Relaxed structures: Ru3Ca on amorphous HfO2

The learned potential PET-MAD made the oxide and the electrode by melting and quenching. DFT then relaxed the atoms toward forces of 0.1 eV/Å.

A periodic stack of oxide and electrode (Ca15Hf42O84Ru43), relaxed in r2SCAN:
184
Lattice="10.5 0 0 0 10.5 0 0 0 25.6973" pbc="T T T"
O 6.237 5.009 0.009
Hf 3.03 1.955 0.131
O 4.122 3.688 0.154
O 1.614 5.957 0.283
Hf 6.341 2.925 0.652
O 8.284 3.584 0.691
Hf 5.781 6.966 0.823
O 1.484 8.48 0.845
Hf 5.425 10.358 0.792
O 4.257 8.677 0.905
O 6.857 8.854 1.014
O 9.501 8.301 1.149
O 9.797 5.571 1.164
O 3.919 6.257 1.16
O 2.175 0.554 1.316
Hf 0.184 10.103 1.409
O 4.784 1.657 1.507
Hf 10.408 3.631 1.453
O 2.047 3.104 1.676
O 7.463 6.312 1.82
Hf 0.555 6.946 1.94
O 10.327 1.665 2.038
O 5.59 4.181 2.234
Hf 3.587 4.494 2.159
O 8.77 10.184 2.576
O 7.131 2.211 2.658
Hf 7.948 8.269 2.705
O 5.612 10.18 2.847
O 1.005 5.069 2.977
O 5.646 7.633 3.129
Hf 3.933 8.824 3.124
Hf 2.058 1.468 3.197
Hf 7.259 4.447 3.309
O 0.921 10.174 3.34
O 9.193 3.644 3.408
O 2.155 7.688 3.405
Hf 8.91 1.401 3.604
O 9.762 7.522 3.625
O 3.662 2.822 3.72
Hf 5.449 1.506 3.804
O 3.485 0.19 3.935
O 3.735 5.447 3.877
O 0.747 2.328 4.483
O 7.422 6.049 4.478
Hf 0.422 4.236 4.717
O 7.673 8.522 4.731
O 6.188 3.654 4.818
O 7.229 0.973 4.864
Hf 0.477 9.126 4.99
O 4.047 8.275 5.098
O 9.615 0.23 5.184
Hf 2.753 6.593 5.151
Hf 5.962 7.409 5.342
Hf 4.259 3.839 5.619
Hf 9.028 6.818 5.618
O 0.779 7.003 5.664
O 4.698 1.605 5.785
O 2.16 4.586 5.758
O 9.47 4.867 5.931
O 1.937 9.588 6.133
Hf 7.917 10.038 6.099
O 4.674 5.988 6.156
Hf 3.926 10.312 6.428
O 5.893 9.316 6.504
O 9.537 8.605 6.572
O 7.365 6.837 6.896
Ca 7.305 4.31 7.093
Ru 4.49 2.516 7.832
Ca 1.133 7.933 7.939
Ca 1.903 3.856 7.995
Ca 4.671 7.131 8.438
Ru 3.179 0.209 8.918
Ca 6.352 0.55 8.921
Ca 8.145 7.539 9.08
Ca 0.001 0.39 9.247
Ru 4.589 4.603 9.795
Ru 6.995 3.956 10.03
Ru 9.493 4.781 10.113
Ru 1.772 5.933 10.131
Ru 3.618 2.428 10.18
Ru 2.577 8.817 10.392
Ru 1.094 3.197 10.62
Ru 9.029 2.349 10.789
Ru 4.489 0.098 11.101
Ru 3.857 6.796 11.169
Ru 0.327 7.659 11.161
Ru 6.28 2.058 11.434
Ru 6.239 5.837 11.44
Ru 7.691 10.274 11.411
Ru 2.001 0.918 11.451
Ru 6.157 8.31 11.458
Ru 3.082 4.47 11.848
Ru 8.541 6.85 11.819
Ru 10.048 0.183 12.132
Ru 0.381 5.088 12.161
Ru 8.218 4.293 12.288
Ru 4.077 1.988 12.722
Ru 1.6 9.167 12.808
Ru 10.457 2.773 12.912
Ru 4.081 8.768 12.96
Ru 8.14 1.646 13.058
Ru 2.075 6.701 13.06
Ru 5.684 4.055 13.31
Ru 5.904 0.092 13.472
Ru 4.564 6.225 13.585
Ru 10.171 7.553 13.613
Ru 7.845 8.8 13.58
Ru 1.457 0.959 13.939
Ru 7.3 6.336 13.967
Ru 3.616 0.234 14.611
Ru 10.052 9.89 14.639
Ca 2.699 3.771 14.676
Ru 5.73 8.264 14.712
Ru 7.538 3.323 14.82
Ru 5.446 2.152 14.882
Ru 9.841 1.832 15.133
Ca 9.839 5.015 15.087
Ru 7.755 0.374 15.221
Ca 2.367 8.058 15.537
Ca 5.918 5.346 16.397
Ca 8.53 8.351 16.705
Ca 1.481 0.84 16.91
Ca 5.356 10.291 17.009
Ca 8.011 2.66 17.664
O 6.877 5.003 18.715
O 7.017 8.224 18.788
O 9.813 6.713 18.852
O 1.979 1.214 19.095
O 4.821 10.243 19.291
O 9.283 2.573 19.483
Hf 7.878 6.579 19.614
O 1.245 4.03 19.883
O 4.127 3.155 20.076
Hf 3.682 1.121 20.235
Hf 0.583 2.125 20.222
Hf 0.583 5.968 20.293
Hf 5.947 4.136 20.378
Hf 6.131 9.162 20.369
O 9.704 0.275 20.629
O 2.681 6.142 20.791
Hf 8.181 1.639 20.967
O 9.192 5.701 21.012
O 6.556 6.064 21.064
O 0.767 7.842 21.299
O 7.876 8.232 21.336
O 2.788 9.816 21.255
O 6.74 0.268 21.365
Hf 2.804 4.122 21.508
O 2.172 2.077 21.6
O 7.36 3.394 21.645
O 4.986 8.102 21.692
Hf 9.84 9.139 21.839
Hf 2.864 7.874 21.951
O 9.892 2.645 22.147
O 4.751 4.566 22.066
O 4.487 1.077 22.23
O 0.806 4.882 22.197
Hf 8.917 4.488 22.465
Hf 6.565 7.264 22.941
O 0.568 10.482 22.854
Hf 2.769 0.308 23.074
O 8.263 1.055 23.246
Hf 6.182 0.872 23.439
O 7.259 5.338 23.435
O 2.902 4.02 23.633
O 2.212 6.697 23.584
O 9.226 8.587 23.615
O 2.977 8.965 23.793
O 6.473 9.358 23.848
Hf 10.236 1.475 23.903
Hf 4.946 4.562 24.072
O 9.678 5.414 24.11
O 6.016 2.813 24.245
Hf 1.196 5.025 24.187
O 4.902 6.731 24.327
O 1.792 1.499 24.371
O 4.291 0.635 24.806
O 7.412 7.303 24.974
Hf 8.174 9.329 25.074
O 0.251 3.274 25.164
O 9.744 0.211 25.424
Hf 2.869 7.532 25.364
Hf 8.24 5.53 25.535
O 6.935 0.795 25.586

A periodic stack of oxide and electrode (Ca15Hf42O84Ru43), relaxed in r2SCAN:
184
Lattice="10.5 0 0 0 10.5 0 0 0 25.3316" pbc="T T T"
O 0.059 2.226 0.068
Hf 1.174 0.543 0.283
Hf 0.86 4.099 0.311
O 8.465 0.601 0.38
O 0.393 9.186 0.427
O 7.047 9.082 0.489
Hf 7.285 3.831 0.607
O 2.851 7.623 0.563
Hf 4.514 5.89 0.669
O 9.08 7.47 0.789
O 6.674 5.757 0.87
O 5.495 1.42 1.241
Hf 3.773 2.874 1.248
Hf 0.819 7.413 1.299
Hf 7.252 7.485 1.727
Hf 4.027 9.151 1.822
O 2.519 10.488 1.76
O 5.142 7.446 1.887
Hf 9.091 1.925 1.989
O 1.923 3.325 1.982
O 9.973 3.904 1.962
O 0.292 0.813 2.182
O 4.272 4.683 2.275
O 7.299 3.158 2.546
O 0.885 6.042 2.859
O 10.447 8.46 2.971
O 7.867 0.586 3.105
O 2.584 8.325 3.134
O 4.146 2.355 3.232
Hf 6.046 1.517 3.31
Hf 1.188 10.042 3.449
O 4.902 10.114 3.361
O 7.938 6.04 3.526
O 7.169 8.424 3.502
Hf 0.745 3.927 3.653
O 9.46 2.603 4.08
Hf 9.915 6.899 4.236
Hf 4.31 4.131 4.267
Hf 8.064 4.089 4.597
O 2.461 4.9 4.598
Hf 2.723 6.96 4.592
O 4.878 6.077 4.666
O 6.138 3.231 4.783
Hf 7.982 9.865 4.773
O 10.146 10.467 4.756
O 9.967 4.983 4.874
O 2.518 0.098 5.003
Hf 6.687 6.981 5.011
O 6.318 0.663 5.192
O 1.19 2.56 5.228
O 0.982 7.432 5.414
Hf 4.537 9.813 5.37
O 8.792 8.016 5.481
O 3.632 8.119 5.861
Hf 9.814 1.658 5.982
O 7.387 5.471 6.037
O 6.282 8.734 5.968
O 3.928 3.148 6.121
Hf 2.515 1.627 6.436
O 8.267 2.944 6.397
O 8.591 0.084 6.631
O 4.336 0.662 6.826
Hf 5.809 2.215 6.834
Ca 0.061 9.082 6.77
O 0.775 0.967 7.304
Ca 3.689 4.854 7.694
Ca 7.15 9.365 8.044
Ca 7.813 4.662 8.14
Ru 5.488 3.076 9.193
Ca 0.989 1.341 9.636
Ru 7.157 1.375 9.93
Ru 4.294 0.878 10.101
Ru 3.153 3.387 10.155
Ca 0.693 5.597 10.233
Ca 3.605 8.222 10.197
Ru 4.845 5.363 10.398
Ru 6.456 7.041 10.732
Ru 6.382 9.754 10.813
Ru 7.006 4.122 10.984
Ca 9.437 8.856 11.069
Ru 9.019 2.238 11.241
Ru 5.674 1.844 12.007
Ru 1.083 3.337 12.036
Ru 3.085 1.741 12.122
Ru 2.899 5.142 12.128
Ru 9.182 4.651 12.198
Ru 1.959 9.96 12.235
Ru 4.54 9.989 12.508
Ru 10.334 0.756 12.625
Ru 1.819 7.452 12.626
Ru 5.099 4.247 12.698
Ru 7.758 0.444 12.85
Ru 6.821 8.459 12.835
Ru 6.941 5.929 13.026
Ru 4.519 7.291 12.974
Ru 7.561 3.064 13.227
Ru 9.39 7.048 13.4
Ru 0.715 5.262 13.784
Ru 10.05 2.939 13.969
Ru 0.409 9.065 13.956
Ru 2.947 3.537 14.127
Ru 4.196 1.187 14.326
Ru 1.625 1.37 14.323
Ru 3.046 8.952 14.327
Ru 2.882 6.166 14.623
Ru 8.548 9.199 14.55
Ru 8.717 4.912 14.71
Ru 5.217 5.499 14.914
Ru 6.617 0.62 15.007
Ru 5.769 3.015 14.958
Ru 5.518 8.933 14.976
Ru 9.629 0.751 15.19
Ru 7.287 7.146 15.246
Ru 8.194 2.611 15.822
Ru 0.857 3.953 16.003
Ca 10.462 7.06 16.222
Ca 2.174 0.09 16.697
Ca 3.804 3.442 16.999
Ca 3.545 7.311 17.254
Ca 7.511 9.323 17.446
Ca 7.516 4.78 17.528
O 1.214 7.023 18.271
Ca 9.62 1.823 18.391
Hf 1.253 4.853 18.419
O 3.288 5.064 18.598
O 0.824 0.237 18.696
O 3.774 2.047 18.846
O 9.213 8.248 18.806
Hf 0.708 8.722 19.292
O 6.067 3.88 19.446
O 4.538 7.531 19.4
O 0.861 3.035 19.531
O 8.888 4.958 19.557
Hf 2.231 1.197 19.838
O 7.733 1.334 19.754
Hf 5.618 1.725 19.816
Hf 4.808 5.565 19.795
O 5.924 10.152 20.031
Hf 8.818 6.967 20.369
Hf 4.173 9.216 20.389
O 6.766 6.092 20.612
O 0.123 7.715 20.94
O 2.044 9.492 20.854
O 3.913 0.863 21.12
Hf 7.632 4.128 21.05
O 1.66 5.062 21.199
O 9.767 10.17 21.165
O 7.581 8.307 21.346
Hf 7.829 10.324 21.28
O 6.264 2.493 21.567
Hf 0.421 3.551 21.551
O 1.489 1.809 21.742
O 4.313 5.71 21.664
O 9.15 5.594 22.015
O 9.032 2.881 22.07
O 4.75 8.538 22.3
Hf 0.598 9.241 22.419
Hf 6.13 6.909 22.475
O 6.658 4.8 22.789
O 3.591 3.392 22.86
Hf 2.608 5.344 22.907
Hf 3.074 1.401 23.024
O 2.081 7.322 23.061
Hf 5.52 3.225 23.306
O 7.642 10.494 23.315
O 0.958 4.07 23.471
O 9.903 8.057 23.49
O 4.972 1.188 23.612
O 2.271 10.049 23.644
O 10.274 0.208 23.847
Hf 9.178 6.137 23.946
O 7.492 7.189 23.874
Hf 3.512 8.363 23.969
Hf 8.98 1.987 24.138
O 4.668 6.608 24.067
O 7.011 2.365 24.451
O 8.871 4.26 24.671
Hf 8.945 9.213 24.887
Hf 6.26 0.359 25
O 2.691 1.876 25.05
O 0.391 6.028 25.241
O 4.589 9.603 25.247
O 5.212 3.873 25.319
O 2.818 4.801 25.278

A periodic stack of oxide and electrode (Ca15Hf42O84Ru43), relaxed in r2SCAN:
184
Lattice="10.5 0 0 0 10.5 0 0 0 25.4892" pbc="T T T"
Hf 8.11 4.799 0.183
Hf 3.137 9.471 0.231
Hf 8.205 9.729 0.295
Hf 5.389 7.165 0.494
O 9.602 8.318 0.598
O 1.71 0.496 0.788
O 4.475 3.397 0.813
O 1.464 5.639 1.009
O 6.827 0.968 1.163
O 6.641 8.802 1.185
O 4.256 0.626 1.258
O 1.512 8.396 1.306
O 6.847 5.977 1.454
O 4.162 5.758 1.556
O 10.121 2.403 1.796
O 7.472 3.519 1.764
O 9.376 5.132 1.802
O 4.235 8.478 1.768
O 2.21 2.924 1.952
O 8.902 10.306 2.221
Hf 0.607 4.279 2.324
Hf 2.72 7.04 2.334
Hf 5.682 10.114 2.466
Hf 8.197 1.877 2.581
Hf 3.964 3.955 2.644
Hf 10.216 8.612 2.644
Hf 2.45 1.007 2.707
Hf 7.725 5.286 3.163
O 2.404 5.064 3.329
O 1.116 10.051 3.287
O 8.767 7.133 3.353
O 1.043 7.22 3.572
O 3.876 10.32 3.641
O 6.568 1.249 3.821
O 5.569 4.367 3.914
O 3.768 2.492 4.116
O 3.907 7.231 4.143
O 8.502 3.464 4.168
O 6.22 9.19 4.22
O 1.328 1.748 4.286
O 9.827 8.986 4.739
Hf 1.185 5.754 4.993
O 6.982 6.253 4.962
Hf 4.195 9.069 5.203
Hf 0.655 10.446 5.229
O 9.174 0.849 5.257
Hf 5.493 2.778 5.393
Hf 4.946 5.926 5.428
Hf 8.615 7.498 5.362
Hf 7.157 0.001 5.549
Hf 2.289 2.824 5.728
Hf 9.476 2.748 5.807
O 3.06 4.886 5.806
O 0.597 4.002 6.03
O 2.331 9.439 5.968
O 10.107 6.454 6.125
O 7.073 1.987 6.358
O 5.296 10.353 6.373
O 5.638 4.383 6.634
O 4.635 7.501 6.64
O 7.714 8.848 6.578
O 0.885 1.525 6.678
O 3.948 2.364 6.746
Ca 2.483 7.988 7.902
Ca 7.211 3.437 8.229
Ca 4.469 0.757 8.328
Ca 10.291 5.43 8.28
Ca 6.223 7.945 8.259
Ca 3.967 4.259 8.529
Ca 0.779 1.777 8.942
Ru 0.193 7.955 10.115
Ca 8.293 10.249 10.154
Ru 8.601 6.875 10.408
Ru 2.008 6.255 10.468
Ru 3.217 9.159 10.479
Ru 5.95 2.283 10.669
Ru 4.373 6.559 10.688
Ru 6.604 5.026 10.771
Ru 0.972 10.267 10.85
Ru 3.095 1.664 10.859
Ru 5.342 10.183 10.966
Ru 1.881 3.905 11.142
Ru 6.573 7.75 11.083
Ru 4.338 4.104 11.593
Ca 9.288 3.213 11.723
Ru 1.544 8.164 12.248
Ru 9.435 8.307 12.402
Ru 1.139 1.554 12.619
Ru 0.296 5.981 12.608
Ru 4.521 8.338 12.621
Ru 4.788 1.484 12.703
Ru 8.205 5.739 12.723
Ru 9.59 0.156 12.856
Ru 7.335 1.031 12.949
Ru 6.486 3.557 12.923
Ru 5.613 6.008 12.978
Ru 2.974 6.2 13.005
Ru 2.899 10.287 12.953
Ru 6.978 9.095 13.083
Ru 1.685 3.859 13.632
Ru 4.158 3.937 14.186
Ru 2.938 1.741 14.53
Ru 4.919 10.123 14.506
Ru 8.201 7.406 14.551
Ru 0.157 8.046 14.567
Ru 2.877 8.261 14.634
Ru 0.931 10.323 14.624
Ru 9.666 4.795 14.655
Ru 10.46 2.155 14.779
Ru 8.153 2.68 14.843
Ru 5.697 2.032 14.956
Ru 7.038 5.034 14.973
Ru 1.503 6.011 15.03
Ru 5.797 7.804 14.959
Ru 4.098 6.083 15.301
Ca 8.127 10.178 15.675
Ca 1.902 3.468 16.725
Ca 3.606 0.001 16.949
Ca 9.46 6.664 17.169
Ca 5.475 4.159 17.26
Ca 8.614 2.563 17.836
O 1.879 1.183 18.192
O 10.441 8.154 18.679
O 3.419 3.866 18.957
O 3.035 9.283 19.025
Hf 1.065 9.816 19.008
O 4.627 0.909 19.19
O 7.456 1.243 19.302
O 6.739 9.008 19.345
O 6.796 3.808 19.405
O 8.586 6.121 19.521
Hf 3.005 1.974 19.622
O 4.859 7.116 19.613
O 9.911 0.382 19.661
O 9.728 3.228 19.742
Hf 3.518 5.643 20.03
Hf 4.724 9.325 20.107
Hf 6.866 7.19 20.249
O 1.704 6.237 20.327
Hf 6.014 2.122 20.4
Hf 8.098 10.214 20.412
Hf 10.45 7.185 20.515
Hf 8.34 4.396 20.724
O 1.737 0.9 20.856
O 0.939 8.931 20.87
Hf 10.406 1.919 21.1
O 8.569 8.2 21.216
O 6.204 0.235 21.317
O 4.1 2.255 21.358
O 4.451 5.13 21.623
O 5.886 8.225 21.733
O 7.171 5.823 21.806
O 1.389 3.322 21.898
O 9.796 5.713 21.867
O 3.718 9.613 21.896
O 8.846 0.846 21.988
O 6.859 3.136 21.973
O 9.332 3.284 22.279
Hf 1.752 9.736 22.478
Hf 2.849 2.273 22.98
Hf 5.768 4.79 23.128
Hf 5.621 9.671 23.131
Hf 8.477 7.185 23.167
Hf 0.264 4.512 23.326
O 1.136 0.97 23.385
Hf 8.157 2.094 23.571
O 4.257 3.436 23.823
O 1.757 5.8 23.847
O 7.558 8.824 23.934
O 6.569 0.825 23.985
O 3.887 0.759 24.128
O 1.971 8.81 24.204
O 7.145 6.037 24.309
O 4.693 5.91 24.447
O 9.667 5.975 24.518
O 1.699 3.273 24.583
O 6.845 3.408 24.59
O 9.537 3.394 24.709
O 4.802 8.744 24.689
O 9.219 0.849 24.904
Hf 0.831 7.298 25.044
Hf 3.111 4.956 25.209
Hf 5.266 1.852 25.319
Hf 0.445 1.812 25.473
